Relaxed structures: amorphous Zr55Ti24La21 oxide

A learned potential made each cell by melting and quenching, and DFT then relaxed it at 0 K.

A cell of the glass, with its volume free (La8O66Ti8Zr19), relaxed in r2SCAN+rVV10:
101
Lattice="10.8644 0 0 0 10.8644 0 0 0 10.8644" pbc="T T T"
Zr 4.714 4.299 0.127
La 9.404 1.489 0.18
O 0.883 6.762 0.227
O 7.272 9.07 0.19
O 8.218 3.554 0.446
Zr 2.94 7.177 0.545
O 4.821 2.446 0.744
O 4.812 6.41 0.752
La 5.851 0.387 1.155
Zr 2.716 1.847 1.241
O 10.013 8.633 1.184
O 3.013 4.084 1.297
O 7.341 6.868 1.405
O 1.734 8.609 1.403
O 1.498 0.275 1.472
Ti 7.572 4.937 1.459
O 4.251 8.78 1.66
Zr 8.195 8.79 1.95
O 8.198 0.009 1.951
O 6.055 4.499 2.275
O 9.603 2.21 2.419
O 0.688 4.86 2.415
O 3.925 0.661 2.497
Zr 2.731 9.881 2.648
O 2.852 6.37 2.716
La 0.323 7.164 2.674
O 8.802 4.84 2.889
O 1.764 2.645 3.029
Ti 2.564 4.545 2.979
O 6.662 1.821 3.13
La 5.179 7.134 3.181
Zr 10.718 3.417 3.495
O 6.765 8.939 3.477
Zr 8.541 1.019 3.743
O 8.901 7.424 3.712
O 1.04 9.192 3.717
O 4.068 3.805 3.963
Zr 6.04 3.319 4.239
O 3.668 8.675 4.342
O 9.524 10.091 4.257
Ti 8.554 5.75 4.527
O 2.35 0.245 4.649
O 10.607 1.617 4.785
O 6.75 5.351 4.829
Ti 0.56 10.538 4.78
O 1.58 4.316 4.956
O 9.976 4.687 5.12
O 0.842 6.965 5.142
O 7.968 2.529 5.312
Zr 8.149 8.819 5.257
O 7.34 10.828 5.254
La 2.738 2.344 5.406
La 4.992 10.3 5.471
O 5.354 1.93 5.719
Zr 2.569 7.989 5.932
O 6.288 8.287 6.015
O 4.176 6.613 6.126
O 8.453 6.862 6.119
Ti 0.828 5.52 6.171
O 0.763 9.547 6.304
Ti 7.299 1.215 6.697
O 4.906 4.258 6.77
Zr 6.214 6.433 6.834
La 9.856 2.97 6.911
O 3.479 9.348 7.082
O 8.901 9.138 7.222
O 1.974 6.469 7.338
O 0.622 1.343 7.427
O 8.855 0.798 7.528
O 3.641 1.325 7.577
O 10.463 5.389 7.564
O 6.208 10.85 7.606
Ti 5.108 2.671 7.675
O 1.919 3.744 7.8
O 7.677 5.187 7.847
Zr 10.56 10.338 7.891
O 6.874 2.62 7.96
Zr 3.556 5.335 7.976
Zr 9.238 7.043 8.081
O 5.163 6.477 8.609
Zr 2.055 1.782 8.844
O 7.448 7.733 8.768
O 10.794 8.147 8.78
Zr 3.639 9.967 9.029
O 4.309 3.497 9.128
Zr 7.477 10.012 9.082
O 9.582 3.22 9.198
O 1.335 10.55 9.197
Ti 8.158 4.432 9.461
O 5.383 9.231 9.625
O 9.62 10.253 9.765
La 0.643 4.857 9.883
O 9.217 5.844 9.894
O 2.671 8.456 9.869
O 3.014 5.529 9.97
O 3.43 0.759 10.219
O 7.303 0.771 10.173
O 6.603 5.138 10.439
Zr 6.242 7.351 10.392
O 1.297 2.565 10.552
Zr 0.541 8.949 10.558

A cell of the glass, with its volume free (La6O65Ti9Zr19), relaxed in r2SCAN+rVV10:
99
Lattice="10.7348 0 0 0 10.7348 0 0 0 10.7348" pbc="T T T"
O 3.165 1.762 0.013
Ti 1.551 2.548 0.147
O 7.603 4.233 0.217
O 6.668 9.331 0.348
O 6.025 1.865 0.419
Ti 1.158 8.989 0.479
Ti 4.567 2.886 0.749
O 5.141 4.654 0.834
O 9.066 7.648 0.811
O 1.35 7.233 0.944
O 1.848 4.227 0.999
O 8.343 0.477 1.059
O 10.422 9.968 1.064
Zr 5.787 7.544 1.309
O 9.662 5.272 1.639
O 4.526 10.64 1.558
Zr 6.432 0.136 1.874
O 1.197 1.974 2.039
O 3.887 7.141 1.983
O 2.083 9.459 1.985
O 9.435 2.722 2.132
O 7.201 6.409 2.148
Zr 10.164 0.857 2.31
Zr 0.414 4.061 2.492
O 4.357 2.589 2.564
La 7.395 4.137 2.747
Zr 9.318 6.989 2.799
O 6.288 9.015 2.854
Zr 2.112 7.634 3.017
La 2.955 0.497 3.236
O 0.793 5.969 3.315
O 6.772 1.408 3.492
O 10.683 8.359 3.499
O 2.614 4.105 3.817
O 9.067 10.655 3.812
O 8.846 5.442 4.117
O 0.605 0.802 4.297
Ti 4.168 3.346 4.294
O 8.155 7.839 4.335
O 5.649 4.354 4.424
O 0.27 3.633 4.463
O 5.367 7.012 4.533
O 2.074 9.34 4.502
Ti 6.368 8.471 4.632
Ti 7.893 0.957 4.823
O 2.648 6.879 4.949
Zr 0.044 9.639 5.057
O 4.67 9.59 5.135
O 4.089 1.716 5.21
O 8.741 2.561 5.186
Zr 1.554 5.211 5.229
O 7.076 10.109 5.596
Zr 8.625 6.469 5.837
Zr 0.072 2.251 5.885
Zr 5.358 5.747 6.098
O 10.661 6.22 6.156
Zr 3.167 8.604 6.173
O 3.734 4.389 6.257
O 7.378 4.825 6.328
O 9.812 0.308 6.453
Zr 5.105 0.368 6.54
O 6.958 1.553 6.597
O 6.87 7.448 6.561
O 9.405 8.449 6.55
O 1.173 3.956 6.824
Ti 7.861 3.167 6.936
O 1.155 8.87 6.874
O 1.696 1.571 6.992
O 4.325 7.3 7.18
Zr 8.106 9.83 7.427
O 3.503 10.093 7.473
O 9.628 3.063 7.625
Zr 3.116 3.029 7.711
Zr 0.02 7.487 7.945
O 4.454 1.618 8.041
O 6.072 9.825 8.056
O 5.749 5.595 8.194
La 0.81 0.081 8.46
Ti 0.188 4.513 8.461
O 9.417 5.949 8.489
O 7.06 3.337 8.613
Zr 6.047 7.624 8.605
O 1.317 6.083 8.663
O 8.037 8.36 8.877
O 8.858 0.125 9.021
O 1.711 3.451 9.168
O 4.294 3.865 9.482
O 10.62 8.727 9.528
Ti 6.063 4.565 9.685
La 4.426 10.473 9.849
O 2.24 9.772 9.997
O 10.183 4.169 10.095
O 4.631 7.845 10.105
La 8.625 2.273 10.178
O 6.788 6.452 10.23
O 0.194 1.48 10.349
La 3 5.954 10.543
Zr 8.817 5.817 10.572
Zr 8.731 9.449 10.589

A cell of the glass, with its volume free (La8O66Ti8Zr19), relaxed in r2SCAN+rVV10:
101
Lattice="10.9283 0 0 0 10.9283 0 0 0 10.9283" pbc="T T T"
Zr 4.176 7.734 0.136
O 4.067 10.016 0.087
La 6.832 9.777 0.164
O 2.675 1.215 0.289
O 9.196 9.328 0.432
O 7.877 0.897 0.62
O 10.747 3.059 0.77
O 5.133 2.097 0.95
O 0.281 7.608 1.018
O 9.41 5.502 1.131
O 7.411 7.428 1.185
O 7.39 3.711 1.372
O 2.442 3.986 1.506
O 2.616 7.91 1.499
Ti 4.113 0.47 1.607
Zr 1.713 5.96 1.581
Zr 9.317 7.733 1.703
Ti 7.12 2.036 1.853
Zr 1.462 2.309 1.888
Zr 1.072 9.363 1.92
O 5.084 8.062 1.981
O 0.374 0.45 2.056
O 5.682 10.819 2.254
Zr 9.688 3.987 2.549
La 4.615 4.095 2.584
O 2.954 10.091 2.713
O 3.22 1.55 2.938
O 8.819 2.063 2.896
Ti 6.544 7.287 2.927
O 0.355 5.336 2.973
O 3.179 6.015 3.005
O 10.189 9.337 3.027
O 6.304 5.616 3.278
O 6.239 2.279 3.548
O 0.268 2.675 3.477
Zr 3.542 7.972 3.545
O 8.377 7.552 3.608
O 1.334 8.065 3.681
Zr 10.094 0.763 4.002
O 8.629 4.236 4.267
Ti 2.882 0.23 4.418
O 8.095 0.366 4.432
O 3.268 3.842 4.427
O 5.625 8.034 4.389
La 6.099 10.286 4.697
Zr 10.609 8.317 4.845
O 1.203 0.416 5.046
Zr 7.705 2.553 4.994
O 3.418 9.533 5.091
La 1.592 5.354 5.156
O 3.193 6.991 5.369
La 7.95 6.054 5.53
O 4.175 1.001 5.551
O 5.997 3.816 5.644
O 10.218 6.519 5.563
O 9.961 10.116 5.705
O 9.651 1.924 5.816
Zr 4.123 3.046 5.958
O 1.053 8.663 6.328
O 7.552 8.556 6.421
O 6.785 0.572 6.681
O 2.147 3.061 6.684
O 7.948 3.627 6.932
Zr 3.067 8.241 6.926
Zr 0.651 10.567 7.037
O 4.879 9.566 7.33
Zr 8.428 10.274 7.289
O 4.326 4.676 7.363
Ti 6.128 4.245 7.647
O 1.823 6.446 7.647
O 5.199 2.351 7.746
Ti 5.285 0.469 7.778
Zr 9.492 2.695 7.842
O 6.881 5.974 7.805
O 4.415 7.082 7.916
Zr 6.217 8.014 7.983
O 2.168 9.854 8.208
Ti 1.803 2.621 8.344
O 10.198 9.748 8.292
O 0.517 1.24 8.394
O 8.771 1.021 8.539
O 0.299 3.776 8.497
O 3.239 1.131 8.716
O 7.39 9.523 8.809
Zr 3.139 5.698 8.952
O 2.956 3.604 9.437
La 0.382 7.865 9.365
O 5.668 0.595 9.515
O 8.842 3.651 9.549
O 5.902 3.951 9.515
O 9.535 6.354 9.611
O 2.759 7.818 9.673
Zr 4.605 2.406 9.886
Ti 2.657 10.618 9.946
O 5.97 7.747 10.001
Zr 10.442 4.666 10.248
O 1.335 5.646 10.402
La 7.354 5.539 10.534
La 9.961 0.543 10.624
O 1.12 9.99 10.746
O 4.138 5.768 10.922

A cell of the glass, with its volume free (La8O66Ti8Zr19), relaxed in r2SCAN+rVV10:
101
Lattice="11.0251 0 0 0 11.0251 0 0 0 11.0251" pbc="T T T"
O 6.438 0.402 0.048
O 7.715 2.602 0.1
O 0.98 0.026 0.248
O 2.165 2.908 0.154
O 7.327 5.248 0.179
O 9.994 4.043 0.812
Ti 0.186 5.479 0.809
La 5.56 9.359 0.857
Zr 5.895 2.228 1.035
O 4.621 3.873 1.006
O 4.164 0.916 1.278
O 9.471 9.319 1.331
Ti 5.079 5.818 1.484
O 10.317 6.866 1.509
O 2.027 8.08 1.565
Zr 0.533 9.389 1.603
La 0.051 1.94 1.663
Ti 2.893 3.798 1.948
O 1.193 4.465 2.067
O 3.382 5.722 2.202
O 5.101 7.492 2.283
La 8.534 5.186 2.702
Ti 3.138 0.418 2.754
O 2.243 2.215 2.82
O 6.458 2.322 2.834
O 1.435 10.815 2.841
O 9.731 0.345 2.903
O 6.195 5.262 2.932
O 3.936 9.655 3.01
O 6.772 10.126 3.096
Zr 3.203 7.588 3.176
Zr 8.742 9.45 3.237
O 9.891 3.029 3.388
O 10.87 8.916 3.582
O 8.713 7.478 3.716
O 3.967 3.73 3.777
O 10.415 5.499 4.037
La 8.155 1.518 4.239
O 3.811 0.79 4.397
O 1.54 7.06 4.494
Ti 10.498 7.267 4.483
Zr 5.354 10.132 4.511
O 7.747 3.891 4.701
Zr 5.736 4.388 4.682
Zr 2.775 2.617 5.015
Zr 10.737 3.76 5.041
O 4.056 7.239 5.001
O 8.916 10.24 5.148
La 0.289 10.664 5.191
O 0.862 1.93 5.322
O 6.221 0.627 5.477
O 1.666 4.392 5.482
O 6.073 8.841 5.815
O 2.388 9.716 5.767
O 6.79 5.771 5.945
Zr 2.431 6.211 6.104
O 9.431 2.522 6.221
O 4.235 5.088 6.199
O 10.183 7.676 6.18
O 9.869 4.975 6.542
O 3.778 2.416 6.684
O 6.15 3.212 6.654
Zr 5.437 7.047 6.669
Zr 7.992 4.154 6.854
La 8.206 9.365 7.246
Zr 5.541 1.26 7.272
Ti 3.024 9.513 7.37
O 10.441 0.1 7.612
O 3.585 7.727 7.601
O 1.238 6.569 7.746
O 4.217 10.839 7.774
Ti 4.489 3.906 7.895
Zr 10.455 2.118 8.033
Zr 10.332 6.294 8.037
O 7.149 0.363 8.131
O 6.56 7.847 8.194
O 5.412 5.411 8.385
O 2.857 4.4 8.511
O 8.14 5.406 8.543
O 8.429 2.794 8.571
O 1.756 9.858 8.626
O 9.522 8.02 8.666
O 1.387 1.99 8.753
O 4.98 2.422 9.002
O 10.824 4.031 8.957
Ti 1.593 3.74 9.609
Zr 10.969 10.475 9.56
Zr 6.543 6.482 9.701
Zr 7.978 0.9 9.876
O 8.956 10.103 9.873
La 3.165 0.695 9.999
O 10.061 1.396 9.986
La 2.568 7.601 10.015
Zr 8.769 4.169 10.177
O 9.968 6.049 10.204
O 3.776 9.535 10.522
O 1.531 5.5 10.581
O 0.313 8.675 10.583
O 4.821 6.672 10.817
Zr 9.332 7.984 10.775
O 7.326 7.981 10.934

A cell of the glass, with its volume free (La6O65Ti9Zr19), relaxed in r2SCAN+rVV10:
99
Lattice="10.7536 0 0 0 10.7536 0 0 0 10.7536" pbc="T T T"
O 1.819 9.586 0.021
O 4.34 1.229 0.101
O 1.845 4.337 0.092
O 10.348 1.072 0.158
Zr 3.326 5.917 0.416
O 7.482 0.648 0.469
O 7.684 6.801 0.46
Zr 5.873 8.077 0.626
Ti 9.115 10.544 0.629
O 9.761 8.221 0.716
Zr 6.068 2.099 0.851
O 2.101 1.917 1.036
O 7.044 3.869 1.207
Zr 3.008 0.059 1.258
Zr 0.379 2.983 1.292
Zr 0.976 8.184 1.413
O 4.713 9.532 1.538
O 4.476 3.658 1.568
O 5.042 6.438 1.611
O 7.25 8.913 1.949
O 2.198 6.658 2.12
O 9.782 5.432 2.258
O 9.78 10.321 2.292
Ti 5.821 4.845 2.359
O 9.511 2.63 2.519
Zr 8.694 7.41 2.484
O 1.976 9.483 2.639
O 5.991 1.452 2.743
O 1.313 4.144 2.767
O 7.337 5.889 3.058
O 0.017 7.578 3.117
Zr 6.016 10.171 3.112
O 3.494 0.634 3.153
Ti 0.555 5.714 3.42
O 1.035 1.522 3.484
Zr 8.667 4.263 3.641
La 3.209 2.974 3.664
Zr 9.812 0.877 3.815
O 6.567 3.644 3.755
O 4.551 5.197 3.821
La 3.672 7.519 3.861
O 7.774 0.03 4.132
Ti 2.01 0.021 4.26
O 8.663 8.099 4.331
O 5.653 8.622 4.298
O 10.157 5.217 4.777
Zr 6.69 1.863 4.861
O 1.697 6.487 4.897
O 0.252 10.377 4.865
O 5.43 0.312 5.05
O 8.819 2.346 4.988
O 2.791 9.308 5.235
O 7.811 4.632 5.537
Zr 5.805 4.981 5.467
O 5.054 3.036 5.713
O 2.155 3.938 5.657
Zr 7.512 9.016 5.718
O 2.677 1.103 5.803
La 0.232 8.333 5.77
O 6.687 6.838 6.13
O 3.967 6.079 6.324
Ti 2.218 5.645 6.482
Zr 4.229 10.339 6.539
O 8.392 10.444 6.755
O 7.105 2.131 6.916
Zr 8.41 6.011 6.917
O 9.065 7.87 6.905
O 10.746 1.793 6.997
Ti 8.976 2.54 7.033
Zr 1.91 2.527 7.079
O 5.939 9.24 7.069
O 1.54 7.085 7.506
O 6.019 4.641 7.567
Ti 5.437 2.89 7.742
O 9.145 4.2 7.723
O 4.907 0.943 7.788
O 1.304 4.56 8.039
O 3.585 9.023 8.002
O 0.75 9.738 8.025
O 3.609 3.091 8.102
La 5.287 7.17 8.089
La 7.04 0.136 8.602
O 8.903 1.735 8.707
O 7.519 6.443 8.706
Zr 10.658 0.65 8.854
Zr 1.996 8.493 8.948
O 1.646 1.779 9.079
O 9.891 6.443 9.299
O 6.217 2.653 9.506
Ti 0.538 5.241 9.565
O 9.192 9.77 9.635
O 6.786 8.665 9.701
La 7.938 4.421 9.872
O 4.225 4.738 9.916
Ti 8.596 7.745 9.864
Zr 3.217 2.9 10.149
O 4.115 7.57 10.224
O 1.516 6.859 10.346
O 10.207 3.988 10.456

A cell of the glass, with its volume free (La8O66Ti8Zr19), relaxed in r2SCAN+rVV10:
101
Lattice="10.8298 0 0 0 10.8298 0 0 0 10.8298" pbc="T T T"
O 5.409 9.173 0.033
Zr 3.498 4.87 0.335
O 4.675 0.756 0.443
Zr 7.017 4.668 0.445
O 8.709 0.199 0.496
O 10.321 2.614 0.486
O 5.221 3.599 0.463
O 8.006 6.754 0.557
Zr 1.466 1.937 1.083
O 0.095 5.145 1.34
O 0.342 0.078 1.489
Ti 8.28 1.801 1.488
O 10.078 8.401 1.463
Zr 5.069 7.707 1.609
O 3.271 8.992 1.568
La 1.307 7.284 1.689
O 6.699 1 1.883
O 8.151 3.851 1.933
O 3.237 3.477 1.991
O 6.063 5.841 1.962
O 3.269 6.061 2.076
Zr 4.693 1.894 2.219
Ti 8.461 7.776 2.188
O 6.804 8.639 2.189
Ti 10.112 3.861 2.354
O 2.701 0.99 2.584
O 9.286 1.862 2.942
O 0.889 2.924 2.884
Ti 10.63 10.167 3.133
O 8.96 9.525 3.439
Ti 3.006 4.781 3.531
O 8.754 6.665 3.492
O 1.227 9.032 3.478
O 4.827 0.387 3.743
O 4.449 8.327 3.65
Zr 3.102 9.943 3.716
O 5.534 2.918 3.787
La 6.816 4.992 3.942
O 9.879 4.36 4.012
La 6.801 9.951 4.245
O 0.275 0.604 4.313
Ti 1.625 1.973 4.354
O 1.676 5.598 4.407
O 4.396 5.451 4.531
O 3.123 3.188 4.673
O 6.481 7.411 4.965
O 2.739 0.686 5.227
O 7.159 1.188 5.341
La 9.278 2.242 5.26
Zr 4.667 1.877 5.462
Zr 4.433 7.247 5.456
La 10.15 5.988 5.662
O 3.217 9.028 5.721
O 0.786 2.764 5.789
O 8.146 4.395 5.804
O 9.296 8.001 6.251
O 5.131 0.067 6.472
O 9.862 0.451 6.722
O 7.532 9.642 6.732
La 2.43 4.441 6.822
Zr 7.298 7.566 6.811
O 5.831 5.79 6.902
O 5.771 2.768 7.043
O 5.265 8.242 7.132
O 3.22 2.376 7.228
O 3.152 6.667 7.16
Ti 4.04 9.637 7.244
Zr 7.012 0.742 7.369
La 1.292 0.928 7.48
Zr 7.171 4.26 7.553
O 0.759 8.94 7.609
Zr 9.574 9.561 7.594
O 8.494 6.044 7.676
O 8.242 2.464 7.823
O 0.673 5.701 8.031
O 3.21 10.716 8.443
Zr 1.658 7.49 8.632
O 0.089 2.905 8.687
Zr 4.908 6.588 8.695
O 6.879 7.62 8.897
O 8.185 10.806 8.924
O 5.775 0.602 8.994
O 3.879 4.767 8.994
O 3.553 8.331 9
O 10.655 0.186 9.239
La 4.213 2.261 9.291
O 6.617 5.146 9.349
O 9.558 8.23 9.431
Zr 9.34 1.828 9.464
Ti 8.395 6.737 9.539
Zr 0.296 4.575 9.967
O 9.143 4.962 9.983
O 1.754 6.149 10.372
O 1.396 8.844 10.441
O 2.288 0.822 10.508
Zr 3.332 9.883 10.523
O 7.657 2.495 10.571
O 2.04 3.478 10.558
O 4.652 6.578 10.739
Zr 6.582 10.784 10.711
Zr 10.399 9.759 10.763
